Relaxed surfaces of Rh3Se8 (R-3)

Miller indices refer to the conventional cell with roughly a = 8.5 Å, c = 10.3 Å. A slab's termination, or an adsorbate's site, needn't be the most stable one. Unless it was free, the lattice is the bulk crystal's, which may come from another functional.

A (10-11) slab with NH3 added as an adsorbate (H3NRh6Se16), relaxed in r2SCAN with the first 11 atoms held:
26
Lattice="6.0199 0 0 -0.0793 6.0194 0 0 0 24.801" pbc="T T F"
Se 3.611 2.098 5.903
Se 5.069 5.12 5.926
Rh 5.799 2.908 6.697
Rh 2.863 5.899 6.73
Se 2.123 3.596 7.116
Se 0.58 0.583 7.263
Se 5.174 3.578 8.946
Se 3.599 0.576 8.975
Rh 5.822 5.899 9.654
Se 2.103 5.203 10.333
Se 0.528 2.2 10.362
Se 5.096 5.158 11.943
Se 3.533 2.172 11.98
Rh 5.85 2.874 12.68
Rh 2.8 5.869 12.664
Se 0.567 0.571 13.383
Se 2.148 3.569 13.381
Se 3.537 0.531 14.991
Se 5.137 3.521 14.983
Rh 5.793 5.873 15.595
Se 2.076 5.178 16.316
Se 0.422 2.151 16.406
N 5.191 5.355 17.581
H 4.179 5.461 17.677
H 5.431 4.388 17.794
H 5.651 5.97 18.243

A (10-11) slab with NH3 added as an adsorbate (H3NRh6Se16), relaxed in r2SCAN with the first 11 atoms held:
26
Lattice="6.0199 0 0 -0.0793 6.0194 0 0 0 24.801" pbc="T T F"
Se 0.4 2.009 5.899
Se 2.032 5.102 5.976
Rh 5.817 5.809 6.781
Se 3.523 0.451 7.268
Se 5.131 3.456 7.254
Se 0.547 0.554 8.913
Se 2.114 3.548 8.951
Rh 5.822 2.849 9.638
Rh 2.772 5.859 9.638
Se 3.509 2.15 10.325
Se 5.076 5.144 10.362
Se 2.076 5.192 11.95
Se 0.509 2.182 11.973
Rh 5.789 5.886 12.656
Se 3.568 0.565 13.27
Se 5.141 3.552 13.383
Se 0.563 0.587 14.999
Se 2.116 3.636 15.026
Rh 5.83 2.944 15.644
Rh 2.802 5.917 15.551
Se 3.502 2.154 16.351
Se 4.978 5.176 16.428
N 0.37 2.465 17.684
H 1.379 2.561 17.783
H 0.12 1.507 17.913
H 5.932 3.086 18.342
